Relaxed crystal structures

In4GeS4 (Pa-3), relaxed in r2SCANh:
{"group": "Pa-3", "cell": {"a": 12.278}, "sites": [["In", "8c", 0.2236, 0.2236, 0.2236], ["In", "24d", 0.0355, 0.5601, 0.7256], ["Ge", "8c", 0.1009, 0.1009, 0.1009], ["S", "8c", 0.4231, 0.4231, 0.4231], ["S", "24d", 0.0775, 0.747, 0.169]]}

GeSi4As4 (Pa-3), relaxed in r2SCANh:
{"group": "Pa-3", "cell": {"a": 11.568}, "sites": [["Si", "8c", 0.2216, 0.2216, 0.2216], ["Si", "24d", 0.0431, 0.5705, 0.7215], ["Ge", "8c", 0.0997, 0.0997, 0.0997], ["As", "8c", 0.4221, 0.4221, 0.4221], ["As", "24d", 0.0802, 0.7409, 0.1591]]}

GeSi4As4 (I-4), relaxed in r2SCANh:
{"group": "I-4", "cell": {"a": 8.526, "c": 5.416}, "sites": [["Ge", "2a", 0, 0, 0], ["Si", "8g", 0.1038, 0.2012, 0.2631], ["As", "8g", 0.1829, 0.4048, -0.0103]]}

Ga4GeSe4 (I-4), relaxed in r2SCANh:
{"group": "I-4", "cell": {"a": 8.842, "c": 5.63}, "sites": [["Ge", "2a", 0, 0, 0], ["Ga", "8g", 0.1019, 0.1936, 0.2534], ["Se", "8g", 0.19, 0.4027, 0.0011]]}

Ga4GeTe4 (I-4), relaxed in r2SCANh:
{"group": "I-4", "cell": {"a": 9.389, "c": 5.969}, "sites": [["Ge", "2a", 0, 0, 0], ["Ga", "8g", 0.096, 0.1868, 0.2397], ["Te", "8g", 0.1897, 0.4052, -0.0067]]}

Ga2GeSi2As2Se2 (C2), relaxed in r2SCANh:
{"group": "I2", "cell": {"a": 8.804, "b": 5.535, "c": 8.54, "beta": 91.38}, "sites": [["Ge", "2a", 0, 0, 0], ["Si", "4c", 0.199, 0.2395, 0.1117], ["Ga", "4c", -0.0886, -0.2801, 0.1971], ["As", "4c", 0.3962, -0.0364, 0.1765], ["Se", "4c", -0.1967, -0.0287, 0.4095]]}

Ga3Ge2AsSe3 (P21), relaxed in r2SCANh:
{"group": "P2_1", "cell": {"a": 8.851, "b": 5.607, "c": 8.78, "beta": 90.38}, "sites": [["Ge", "2a", 0.7478, 0, 0.7531], ["Ge", "2a", 0.9453, 0.2459, 0.8656], ["As", "2a", 0.1548, 0.9778, 0.9229], ["Ga", "2a", 0.4449, 0.7605, 0.3479], ["Se", "2a", 0.6516, 0.5033, 0.4407], ["Ga", "2a", 0.658, 0.7358, 0.9524], ["Se", "2a", 0.5593, 0.0075, 0.1515], ["Ga", "2a", 0.1478, 0.2451, 0.441], ["Se", "2a", 0.0559, 0.4862, 0.6557]]}

Ga3AlGeTe4 (P1), relaxed in r2SCANh:
{"group": "P1", "cell": {"a": 7.285, "b": 7.286, "c": 5.975, "alpha": 114.09, "beta": 65.79, "gamma": 99.57}, "sites": [["Ga", "1a", 0.2794, 0.9039, 0.5716], ["Ga", "1a", 0.7184, 0.0825, 0.9384], ["Ga", "1a", 0.9073, 0.7146, 0.1373], ["Al", "1a", 0.0923, 0.285, 0.3379], ["Ge", "1a", 0, 0, 0], ["Te", "1a", 0.2139, 0.5913, 0.1782], ["Te", "1a", 0.4057, 0.2078, 0.404], ["Te", "1a", 0.5937, 0.7787, 0.5949], ["Te", "1a", 0.7835, 0.4, 0.7994]]}

Ga4GeTe4 (Cc), relaxed in r2SCANh:
{"group": "Cc", "cell": {"a": 14.444, "b": 7.248, "c": 10.916, "beta": 112.53}, "sites": [["Ge", "4a", 0, 0.3377, 0], ["Te", "4a", 0.8955, 0.8217, 0.7934], ["Te", "4a", 0.7986, 0.3407, 0.5983], ["Te", "4a", 0.7044, 0.8229, 0.4066], ["Te", "4a", 0.6125, 0.335, 0.1999], ["Ga", "4a", 0.0483, 0.1759, 0.2117], ["Ga", "4a", 0.9563, 0.6569, 0.0281], ["Ga", "4a", 0.8619, 0.1717, 0.8323], ["Ga", "4a", 0.6404, 0.1607, 0.4271]]}

Ca5Ge4Te9 (P-3m1), relaxed in r2SCANh:
{"group": "P-3m1", "cell": {"a": 4.385, "c": 32.565}, "sites": [["Ca", "1a", 0, 0, 0], ["Ca", "2d", "1/3", "2/3", 0.2211], ["Ca", "2d", "1/3", "2/3", 0.5577], ["Ge", "2c", 0, 0, 0.3317], ["Ge", "2d", "1/3", "2/3", 0.8894], ["Te", "1b", 0, 0, 0.5], ["Te", "2c", 0, 0, 0.1623], ["Te", "2d", "1/3", "2/3", 0.0589], ["Te", "2d", "1/3", "2/3", 0.3834], ["Te", "2d", "1/3", "2/3", 0.72]]}

Mg5Ge4Te9 (P-3m1), relaxed in HSEsol:
{"group": "P-3m1", "cell": {"a": 4.193, "c": 30.553}, "sites": [["Mg", "1a", 0, 0, 0], ["Mg", "2d", "1/3", "2/3", 0.2223], ["Mg", "2d", "1/3", "2/3", 0.5553], ["Ge", "2c", 0, 0, 0.3337], ["Ge", "2d", "1/3", "2/3", 0.8888], ["Te", "1b", 0, 0, 0.5], ["Te", "2c", 0, 0, 0.167], ["Te", "2d", "1/3", "2/3", 0.0554], ["Te", "2d", "1/3", "2/3", 0.3893], ["Te", "2d", "1/3", "2/3", 0.7223]]}

Tl4GeSe4 (P-421c), relaxed in HSE06:
{"group": "P-42_1c", "cell": {"a": 8.536, "c": 8.467}, "sites": [["Ge", "2a", 0, 0, 0], ["Se", "8e", 0.0734, 0.2222, 0.15], ["Tl", "8e", 0.3889, 0.2275, 0.9556]]}

Ga4GeTe2Se2 (C2), relaxed in r2SCANh:
{"group": "I2", "cell": {"a": 9.146, "b": 5.759, "c": 9.181, "beta": 91.31}, "sites": [["Ge", "2a", 0, 0, 0], ["Ga", "4c", 0.1917, 0.2435, 0.1045], ["Ga", "4c", -0.0893, -0.2508, 0.19], ["Se", "4c", 0.3959, 0.0011, 0.1991], ["Te", "4c", -0.1826, 0.0102, 0.4081]]}

Ga3GeSbSiSe3 (P21), relaxed in r2SCANh:
{"group": "P2_1", "cell": {"a": 9.019, "b": 5.679, "c": 8.824, "beta": 90.1}, "sites": [["Ge", "2a", 0.749, 0, 0.7522], ["Si", "2a", 0.9443, 0.2371, 0.8508], ["Sb", "2a", 0.1591, 0.9542, 0.9162], ["Ga", "2a", 0.4418, 0.7562, 0.3487], ["Se", "2a", 0.6478, 0.5043, 0.441], ["Ga", "2a", 0.6531, 0.7429, 0.9512], ["Se", "2a", 0.5546, 0.0037, 0.1536], ["Ga", "2a", 0.154, 0.2373, 0.4397], ["Se", "2a", 0.0457, 0.4684, 0.6517]]}

MgGeTe2 (P3m1), relaxed in r2SCANh:
{"group": "P3m1", "cell": {"a": 4.377, "c": 7.468}, "sites": [["Te", "1a", 0, 0, 0], ["Mg", "1b", "1/3", "2/3", 0.1482], ["Te", "1b", "1/3", "2/3", 0.5246], ["Ge", "1c", "2/3", "1/3", 0.7061]]}

Mg4ZnGe4Te9 (R3m), relaxed in r2SCANh:
{"group": "R3m", "cell": {"a": 4.37, "c": 100.249}, "sites": [["Te", "3a", 0, 0, 0], ["Te", "3a", 0, 0, 0.0746], ["Te", "3a", 0, 0, 0.1491], ["Te", "3a", 0, 0, 0.2237], ["Mg", "3a", 0, 0, 0.6778], ["Mg", "3a", 0, 0, 0.7523], ["Mg", "3a", 0, 0, 0.8269], ["Mg", "3a", 0, 0, 0.9015], ["Te", "3a", 0, 0, 0.7058], ["Te", "3a", 0, 0, 0.7804], ["Te", "3a", 0, 0, 0.8549], ["Te", "3a", 0, 0, 0.9296], ["Ge", "3a", 0, 0, 0.386], ["Ge", "3a", 0, 0, 0.4606], ["Ge", "3a", 0, 0, 0.5352], ["Zn", "3a", 0, 0, 0.6046], ["Te", "3a", 0, 0, 0.6312], ["Ge", "3a", 0, 0, 0.3114]]}

Ga2GeSi2As2Se2 (P21), relaxed in r2SCANh:
{"group": "P2_1", "cell": {"a": 8.658, "b": 5.505, "c": 8.699, "beta": 90.01}, "sites": [["Ge", "2a", 0.748, 0, 0.759], ["Si", "2a", 0.9457, 0.2513, 0.8665], ["As", "2a", 0.1565, 0.9964, 0.9327], ["Ga", "2a", 0.4527, 0.7666, 0.3369], ["Se", "2a", 0.6518, 0.4859, 0.4391], ["Si", "2a", 0.643, 0.7439, 0.9549], ["As", "2a", 0.573, 0.0302, 0.1478], ["Ga", "2a", 0.1538, 0.2355, 0.4393], ["Se", "2a", 0.0552, 0.4747, 0.6598]]}
